Relaxed structures: P42/mnm RuO2(100) on Fm-3m PtIn2(111)

5 cells of RuO2(100) on 4 of PtIn2(111), with [010] along [10-1]; the film is strained by +1.1% and +0.6% in the plane and −1.4% along its normal. The learned potential PET-MAD placed the film on the substrate, for up to three pairs of terminations. DFT then relaxed up to 6 Å on each side of the interface, with the rest of the substrate held and the rest of the film rigid, and the same atoms of each slab alone.

The interface (32 In, 60 O, 16 Pt and 30 Ru atoms), relaxed in r2SCAN+rVV10:
138
Lattice="4.5161 0 0 0 15.6443 0 0 0 40.96" pbc="T T F"
In 0.005 2.608 6.788
In 2.264 6.519 6.788
In 0.005 10.43 6.788
In 2.264 14.341 6.788
Pt 0.005 0 7.623
Pt 2.264 3.911 7.623
Pt 0.005 7.822 7.623
Pt 2.264 11.733 7.623
In 2.263 1.305 8.549
In 0.005 5.216 8.549
In 2.263 9.127 8.549
In 0.005 13.038 8.549
In 0.003 0.002 10.389
In 2.261 3.913 10.389
In 0.003 7.824 10.389
In 2.261 11.735 10.389
Pt 2.258 1.304 11.306
Pt 0 5.215 11.306
Pt 2.258 9.126 11.306
Pt 0 13.037 11.306
In 0 2.607 12.228
In 2.258 6.519 12.228
In 0 10.43 12.228
In 2.258 14.341 12.228
In 2.258 1.304 14.071
In 0 5.215 14.071
In 2.258 9.126 14.071
In 0 13.037 14.071
Pt 4.501 2.605 14.956
Pt 2.231 6.552 15.033
Pt 0.003 10.416 14.995
Pt 2.271 14.35 15.002
In 2.233 3.941 15.834
In 2.261 11.733 15.836
In 0.035 0.004 15.892
In 4.459 7.834 16.049
In 4.4 2.502 17.667
In 2.114 6.613 17.816
In 0.004 10.319 17.782
In 2.427 14.436 17.751
Pt 2.119 3.795 18.515
Pt 2.265 11.798 18.499
Pt 0.228 0.021 18.649
Pt 4.324 7.798 18.833
In 4.372 5.099 19.212
In 0.026 13.009 19.399
In 2.337 1.377 19.857
In 2.514 9.668 20.245
O 4.339 7.717 21.078
O 3.991 1.503 21.203
O 4.139 4.655 21.236
O 4.191 10.844 21.181
O 4.071 13.93 21.258
Ru 0.498 9.28 22.108
Ru 0.316 15.547 22.135
Ru 0.316 3.055 22.167
Ru 0.358 6.2 22.235
Ru 0.341 12.394 22.256
O 1.257 1.479 22.946
O 1.267 4.616 22.992
O 1.34 7.742 22.994
O 1.307 10.851 23.012
O 1.263 13.994 22.963
O 3.496 3.039 23.481
O 3.516 6.179 23.506
O 3.533 9.304 23.465
O 3.494 12.426 23.52
O 3.495 15.558 23.47
Ru 2.641 1.476 24.326
Ru 2.647 13.999 24.344
Ru 2.661 4.605 24.352
Ru 2.691 7.749 24.363
Ru 2.676 10.847 24.365
O 1.784 3.039 25.219
O 1.802 6.174 25.232
O 1.809 9.295 25.244
O 1.793 12.427 25.23
O 1.778 15.563 25.216
O 4.041 1.478 25.676
O 4.056 4.606 25.691
O 4.072 7.74 25.697
O 4.067 10.862 25.696
O 4.046 13.998 25.688
Ru 0.384 3.041 26.563
Ru 0.396 6.17 26.567
Ru 0.394 9.302 26.573
Ru 0.391 12.433 26.566
Ru 0.381 15.561 26.561
O 1.236 1.478 27.447
O 1.236 4.607 27.447
O 1.236 7.736 27.447
O 1.236 10.865 27.447
O 1.236 13.994 27.447
O 3.491 3.047 27.868
O 3.491 6.175 27.868
O 3.491 9.304 27.868
O 3.491 12.433 27.868
O 3.491 15.562 27.868
Ru 2.656 1.471 28.761
Ru 2.656 4.6 28.761
Ru 2.656 7.729 28.761
Ru 2.656 10.858 28.761
Ru 2.656 13.986 28.761
O 1.806 3.036 29.635
O 1.806 6.165 29.635
O 1.806 9.294 29.635
O 1.806 12.423 29.635
O 1.806 15.552 29.635
O 4.069 1.474 30.093
O 4.069 4.603 30.093
O 4.069 7.732 30.093
O 4.069 10.861 30.093
O 4.069 13.99 30.093
Ru 0.405 3.038 30.971
Ru 0.405 6.167 30.971
Ru 0.405 9.296 30.971
Ru 0.405 12.425 30.971
Ru 0.405 15.554 30.971
O 1.255 1.473 31.854
O 1.255 4.602 31.854
O 1.255 7.731 31.854
O 1.255 10.86 31.854
O 1.255 13.989 31.854
O 3.55 3.037 32.336
O 3.55 6.166 32.336
O 3.55 9.294 32.336
O 3.55 12.423 32.336
O 3.55 15.552 32.336
Ru 2.58 1.469 33.187
Ru 2.58 4.598 33.187
Ru 2.58 7.727 33.187
Ru 2.58 10.855 33.187
Ru 2.58 13.984 33.187
O 2.023 3.034 34.113
O 2.023 6.162 34.113
O 2.023 9.291 34.113
O 2.023 12.42 34.113
O 2.023 15.549 34.113

The strained slab of P42/mnm RuO2(100) alone (60 O and 30 Ru atoms), relaxed in r2SCAN+rVV10:
90
Lattice="4.5161 0 0 0 15.6443 0 0 0 25.92" pbc="T T F"
O 4.285 1.474 6.498
O 4.285 4.603 6.498
O 4.284 7.732 6.498
O 4.284 10.86 6.498
O 4.284 13.989 6.498
Ru 0.3 3.038 7.446
Ru 0.3 6.167 7.446
Ru 0.3 9.296 7.446
Ru 0.3 12.425 7.446
Ru 0.301 15.554 7.446
O 1.273 1.474 8.291
O 1.274 4.603 8.291
O 1.274 7.731 8.291
O 1.274 10.861 8.291
O 1.273 13.989 8.291
O 3.489 3.039 8.782
O 3.489 6.168 8.782
O 3.489 9.297 8.782
O 3.489 12.425 8.782
O 3.489 15.554 8.782
Ru 2.638 1.475 9.655
Ru 2.638 4.603 9.655
Ru 2.638 7.732 9.655
Ru 2.638 10.861 9.655
Ru 2.638 13.99 9.655
O 1.772 3.039 10.529
O 1.772 6.168 10.529
O 1.772 9.297 10.529
O 1.772 12.425 10.529
O 1.772 15.554 10.529
O 4.031 1.475 10.989
O 4.03 4.604 10.989
O 4.03 7.732 10.989
O 4.03 10.861 10.989
O 4.031 13.99 10.989
Ru 0.363 3.04 11.867
Ru 0.363 6.169 11.867
Ru 0.363 9.297 11.867
Ru 0.363 12.426 11.867
Ru 0.363 15.555 11.867
O 1.212 1.474 12.748
O 1.212 4.603 12.748
O 1.212 7.732 12.748
O 1.212 10.861 12.748
O 1.212 13.99 12.748
O 3.467 3.043 13.17
O 3.467 6.172 13.17
O 3.467 9.3 13.17
O 3.467 12.429 13.17
O 3.467 15.558 13.17
Ru 2.632 1.467 14.063
Ru 2.632 4.596 14.063
Ru 2.632 7.725 14.063
Ru 2.632 10.854 14.063
Ru 2.632 13.983 14.063
O 1.782 3.032 14.936
O 1.782 6.161 14.936
O 1.782 9.29 14.936
O 1.782 12.419 14.936
O 1.782 15.548 14.936
O 4.045 1.47 15.394
O 4.045 4.599 15.394
O 4.045 7.728 15.394
O 4.045 10.857 15.394
O 4.045 13.986 15.394
Ru 0.381 3.035 16.273
Ru 0.381 6.164 16.273
Ru 0.381 9.292 16.273
Ru 0.381 12.421 16.273
Ru 0.381 15.55 16.273
O 1.23 1.47 17.155
O 1.23 4.598 17.155
O 1.23 7.727 17.155
O 1.23 10.856 17.155
O 1.23 13.985 17.155
O 3.526 3.033 17.638
O 3.526 6.162 17.638
O 3.526 9.291 17.638
O 3.526 12.419 17.638
O 3.526 15.548 17.638
Ru 2.556 1.465 18.489
Ru 2.556 4.594 18.489
Ru 2.556 7.723 18.489
Ru 2.556 10.852 18.489
Ru 2.556 13.981 18.489
O 1.998 3.03 19.414
O 1.998 6.159 19.414
O 1.998 9.288 19.414
O 1.998 12.416 19.414
O 1.998 15.545 19.414
